Relaxed crystal structures

VWCu2 (I4/mmm), relaxed in r2SCAN:
{"group": "I4/mmm", "cell": {"a": 4.214, "c": 11.699}, "sites": [["V", "4e", 0, 0, 0.1285], ["W", "4c", 0, 0.5, 0], ["Cu", "4d", 0, 0.5, 0.25], ["Cu", "4e", 0, 0, 0.3629]]}

VWCu2 (P4/nmm), relaxed in r2SCAN:
{"group": "P4/nmm", "origin": 2, "cell": {"a": 3.04, "c": 113.099}, "sites": [["W", "2c", 0.25, 0.25, 0.0072], ["V", "2c", 0.75, 0.75, 0.0209], ["W", "2c", 0.25, 0.25, 0.0346], ["V", "2c", 0.75, 0.75, 0.0482], ["W", "2c", 0.25, 0.25, 0.0619], ["V", "2c", 0.75, 0.75, 0.0756], ["W", "2c", 0.25, 0.25, 0.0893], ["V", "2c", 0.75, 0.75, 0.103], ["W", "2c", 0.25, 0.25, 0.1166], ["V", "2c", 0.75, 0.75, 0.1303], ["W", "2c", 0.25, 0.25, 0.144], ["V", "2c", 0.75, 0.75, 0.1576], ["W", "2c", 0.25, 0.25, 0.1713], ["V", "2c", 0.75, 0.75, 0.185], ["W", "2c", 0.25, 0.25, 0.1986], ["V", "2c", 0.75, 0.75, 0.2123], ["W", "2c", 0.25, 0.25, 0.2259], ["V", "2c", 0.75, 0.75, 0.2397], ["W", "2c", 0.25, 0.25, 0.2534], ["V", "2c", 0.75, 0.75, 0.2665], ["Cu", "2c", 0.25, 0.25, 0.2792], ["Cu", "2c", 0.75, 0.75, 0.2905], ["Cu", "2c", 0.25, 0.25, 0.3017], ["Cu", "2c", 0.75, 0.75, 0.3131], ["Cu", "2c", 0.25, 0.25, 0.3244], ["Cu", "2c", 0.75, 0.75, 0.3358], ["Cu", "2c", 0.25, 0.25, 0.3471], ["Cu", "2c", 0.75, 0.75, 0.3584], ["Cu", "2c", 0.25, 0.25, 0.3697], ["Cu", "2c", 0.75, 0.75, 0.3811], ["Cu", "2c", 0.25, 0.25, 0.3924], ["Cu", "2c", 0.75, 0.75, 0.4037], ["Cu", "2c", 0.25, 0.25, 0.4151], ["Cu", "2c", 0.75, 0.75, 0.4264], ["Cu", "2c", 0.25, 0.25, 0.4377], ["Cu", "2c", 0.75, 0.75, 0.449], ["Cu", "2c", 0.25, 0.25, 0.4604], ["Cu", "2c", 0.75, 0.75, 0.4717], ["Cu", "2c", 0.25, 0.25, 0.483], ["Cu", "2c", 0.75, 0.75, 0.4943]]}

VWCu2 (P21/m), relaxed in r2SCAN:
{"group": "P2_1/m", "cell": {"a": 4.39, "b": 4.271, "c": 55.9, "beta": 90.03}, "sites": [["V", "2e", 0.0001, 0.25, 0.0138], ["W", "2e", 0.5, 0.75, 0.0139], ["V", "2e", 0.5001, 0.25, 0.0416], ["W", "2e", 0.0002, 0.75, 0.0414], ["V", "2e", 0.5003, 0.75, 0.0691], ["W", "2e", 0.0003, 0.25, 0.0693], ["V", "2e", 0.0007, 0.75, 0.0969], ["W", "2e", 0.5005, 0.25, 0.0968], ["V", "2e", 0.0007, 0.25, 0.1244], ["W", "2e", 0.5008, 0.75, 0.1247], ["V", "2e", 0.5006, 0.25, 0.1524], ["W", "2e", 0.0008, 0.75, 0.1522], ["V", "2e", 0.5006, 0.75, 0.1798], ["W", "2e", 0.0002, 0.25, 0.1798], ["V", "2e", -0.0013, 0.75, 0.2081], ["W", "2e", 0.5009, 0.25, 0.2076], ["W", "2e", 0.0017, 0.25, 0.2362], ["W", "2e", 0.497, 0.75, 0.236], ["V", "2e", 0.5215, 0.25, 0.2627], ["V", "2e", -0.0219, 0.75, 0.2624], ["Cu", "2e", 0.0495, 0.25, 0.2879], ["Cu", "2e", 0.4486, 0.75, 0.2879], ["Cu", "2e", 0.5666, 0.25, 0.3104], ["Cu", "2e", 0.932, 0.75, 0.3103], ["Cu", "2e", 0.0764, 0.25, 0.3326], ["Cu", "2e", 0.4222, 0.75, 0.3326], ["Cu", "2e", 0.5816, 0.25, 0.3552], ["Cu", "2e", 0.9172, 0.75, 0.3551], ["Cu", "2e", 0.0834, 0.25, 0.3772], ["Cu", "2e", 0.4154, 0.75, 0.3772], ["Cu", "2e", 0.5844, 0.25, 0.3998], ["Cu", "2e", 0.9144, 0.75, 0.3998], ["Cu", "2e", 0.085, 0.25, 0.4219], ["Cu", "2e", 0.4139, 0.75, 0.4219], ["Cu", "2e", 0.5853, 0.25, 0.4444], ["Cu", "2e", 0.9138, 0.75, 0.4444], ["Cu", "2e", 0.0856, 0.25, 0.4665], ["Cu", "2e", 0.4139, 0.75, 0.4665], ["Cu", "2e", 0.5857, 0.25, 0.4889], ["Cu", "2e", 0.9141, 0.75, 0.4889]]}

VWCu2 (P-1), relaxed in r2SCAN:
{"group": "P-1", "cell": {"a": 2.645, "b": 4.281, "c": 92.734, "alpha": 90.33, "beta": 91.65, "gamma": 90}, "sites": [["W", "2i", 0.1706, 0.2509, 0.007], ["V", "2i", 0.5128, 0.7526, 0.0212], ["W", "2i", 0.8485, 0.2543, 0.0348], ["V", "2i", 0.1876, 0.7561, 0.0487], ["W", "2i", 0.525, 0.2578, 0.0625], ["V", "2i", 0.8627, 0.7595, 0.0763], ["W", "2i", 0.2007, 0.2613, 0.0902], ["V", "2i", 0.5374, 0.763, 0.104], ["W", "2i", 0.875, 0.2647, 0.1178], ["V", "2i", 0.213, 0.7664, 0.1317], ["W", "2i", 0.5494, 0.2682, 0.1455], ["V", "2i", 0.8868, 0.7699, 0.1594], ["W", "2i", 0.2258, 0.2716, 0.1732], ["V", "2i", 0.5634, 0.7733, 0.187], ["W", "2i", 0.9023, 0.275, 0.2008], ["V", "2i", 0.2387, 0.7767, 0.2145], ["W", "2i", 0.5831, 0.2784, 0.2285], ["W", "2i", 0.929, 0.7802, 0.2428], ["V", "2i", 0.2627, 0.2819, 0.2568], ["V", "2i", 0.6316, 0.7835, 0.2687], ["Cu", "2i", 0.8542, 0.2854, 0.2833], ["Cu", "2i", 0.2667, 0.7867, 0.2926], ["Cu", "2i", 0.8077, 0.7873, 0.3145], ["Cu", "2i", 0.3209, 0.2877, 0.3081], ["Cu", "2i", 0.3337, 0.7698, 0.3361], ["Cu", "2i", -0.1661, 0.2742, 0.332], ["Cu", "2i", 0.3553, 0.1702, 0.3556], ["Cu", "2i", -0.1438, 0.6607, 0.3574], ["Cu", "2i", 0.3781, 0.5251, 0.379], ["Cu", "2i", -0.1223, 0.0305, 0.3783], ["Cu", "2i", 0.4, 0.8874, 0.4006], ["Cu", "2i", -0.0998, 0.3855, 0.4009], ["Cu", "2i", 0.4224, 0.2444, 0.4228], ["Cu", "2i", -0.0777, 0.7451, 0.4228], ["Cu", "2i", 0.4445, 0.6034, 0.4448], ["Cu", "2i", -0.0555, 0.1033, 0.4449], ["Cu", "2i", 0.4667, 0.962, 0.4669], ["Cu", "2i", -0.0333, 0.4621, 0.4669], ["Cu", "2i", 0.4889, 0.3208, 0.489], ["Cu", "2i", -0.0111, 0.8208, 0.489]]}

VWCu2 (P-3), relaxed in r2SCAN:
{"group": "P-3", "cell": {"a": 4.358, "c": 63.864}, "sites": [["W", "2d", "1/3", "2/3", 0.0069], ["V", "2c", 0, 0, 0.0208], ["V", "2d", "2/3", "1/3", 0.0347], ["W", "2d", "1/3", "2/3", 0.0486], ["W", "2c", 0, 0, 0.0625], ["V", "2d", "2/3", "1/3", 0.0764], ["V", "2d", "1/3", "2/3", 0.0903], ["W", "2c", 0, 0, 0.1041], ["W", "2d", "2/3", "1/3", 0.118], ["V", "2d", "1/3", "2/3", 0.132], ["V", "2c", 0, 0, 0.1459], ["W", "2d", "2/3", "1/3", 0.1597], ["W", "2d", "1/3", "2/3", 0.1738], ["V", "2c", 0, 0, 0.188], ["W", "2d", "2/3", "1/3", 0.2023], ["W", "2d", "1/3", "2/3", 0.2166], ["W", "2c", 0, 0, 0.2316], ["V", "2d", "2/3", "1/3", 0.245], ["V", "2d", "1/3", "2/3", 0.257], ["V", "2c", 0, 0, 0.2738], ["Cu", "2d", "2/3", "1/3", 0.2858], ["Cu", "2d", "1/3", "2/3", 0.2932], ["Cu", "6g", 0.6807, 1.0143, 0.3215], ["Cu", "2c", 0, 0, 0.3541], ["Cu", "2d", "1/3", "2/3", 0.3536], ["Cu", "2d", "2/3", "1/3", 0.3542], ["Cu", "6g", 0.3332, -0.0006, 0.3864], ["Cu", "6g", 0.6668, 0.0001, 0.4188], ["Cu", "2c", 0, 0, 0.4513], ["Cu", "2d", "1/3", "2/3", 0.4513], ["Cu", "2d", "2/3", "1/3", 0.4513], ["Cu", "6g", 0.3333, 0.0001, 0.4838]]}

VWCu2 (P21/m), no spin, relaxed in r2SCAN:
{"group": "P2_1/m", "cell": {"a": 2.641, "b": 4.229, "c": 94.154, "beta": 91.68}, "sites": [["W", "2e", 0.1702, 0.25, 0.007], ["V", "2e", 0.5111, 0.75, 0.021], ["W", "2e", 0.8447, 0.25, 0.0346], ["V", "2e", 0.1826, 0.75, 0.0483], ["W", "2e", 0.5179, 0.25, 0.0621], ["V", "2e", 0.8542, 0.75, 0.0758], ["W", "2e", 0.1906, 0.25, 0.0895], ["V", "2e", 0.5259, 0.75, 0.1033], ["W", "2e", 0.8623, 0.25, 0.117], ["V", "2e", 0.1987, 0.75, 0.1307], ["W", "2e", 0.5343, 0.25, 0.1445], ["V", "2e", 0.8701, 0.75, 0.1582], ["W", "2e", 0.208, 0.25, 0.1719], ["V", "2e", 0.544, 0.75, 0.1856], ["W", "2e", 0.8813, 0.25, 0.1994], ["V", "2e", 0.2168, 0.75, 0.213], ["W", "2e", 0.5593, 0.25, 0.2268], ["W", "2e", 0.9032, 0.75, 0.2412], ["V", "2e", 0.2381, 0.25, 0.2548], ["V", "2e", 0.5849, 0.75, 0.2671], ["Cu", "2e", 0.8456, 0.25, 0.2807], ["Cu", "2e", 0.2379, 0.75, 0.2909], ["Cu", "2e", 0.3144, 0.25, 0.305], ["Cu", "2e", 0.7923, 0.75, 0.313], ["Cu", "2e", 0.827, 0.25, 0.328], ["Cu", "2e", 0.3258, 0.75, 0.3352], ["Cu", "2e", 0.3473, 0.25, 0.3508], ["Cu", "2e", 0.8518, 0.75, 0.3575], ["Cu", "2e", 0.8698, 0.25, 0.3734], ["Cu", "2e", 0.3758, 0.75, 0.3798], ["Cu", "2e", 0.3927, 0.25, 0.3959], ["Cu", "2e", 0.8991, 0.75, 0.4022], ["Cu", "2e", 0.9158, 0.25, 0.4184], ["Cu", "2e", 0.4222, 0.75, 0.4246], ["Cu", "2e", 0.439, 0.25, 0.4408], ["Cu", "2e", 0.9454, 0.75, 0.447], ["Cu", "2e", 0.9621, 0.25, 0.4633], ["Cu", "2e", 0.4685, 0.75, 0.4694], ["Cu", "2e", 0.4852, 0.25, 0.4857], ["Cu", "2e", 0.9917, 0.75, 0.4919]]}

VWCu2 (F-43m), relaxed in r2SCAN:
{"group": "F-43m", "cell": {"a": 5.979}, "sites": [["Cu", "4a", 0, 0, 0], ["Cu", "4c", 0.25, 0.25, 0.25], ["V", "4b", 0.5, 0.5, 0.5], ["W", "4d", 0.75, 0.75, 0.75]]}

VWCu2 (Ibam), relaxed in r2SCAN:
{"group": "Ibam", "cell": {"a": 4.389, "b": 89.233, "c": 4.284}, "sites": [["V", "8j", 0.2266, 0.1291, 0], ["V", "8j", 0.2492, 0.3869, 0], ["V", "8j", 0.25, 0.0263, 0], ["V", "8j", 0.2501, 0.9212, 0], ["W", "8j", 0.25, 0.4565, 0], ["W", "8j", 0.25, 0.491, 0], ["W", "8j", 0.25, 0.5615, 0], ["W", "8j", 0.2505, 0.5961, 0], ["Cu", "8j", 0.165, 0.2151, 0], ["Cu", "8j", 0.1643, 0.2431, 0], ["Cu", "8j", 0.1646, 0.271, 0], ["Cu", "8j", 0.1658, 0.299, 0], ["Cu", "8j", 0.1673, 0.1872, 0], ["Cu", "8j", 0.1718, 0.3269, 0], ["Cu", "8j", 0.1808, 0.1591, 0], ["Cu", "8j", 0.197, 0.3548, 0]]}
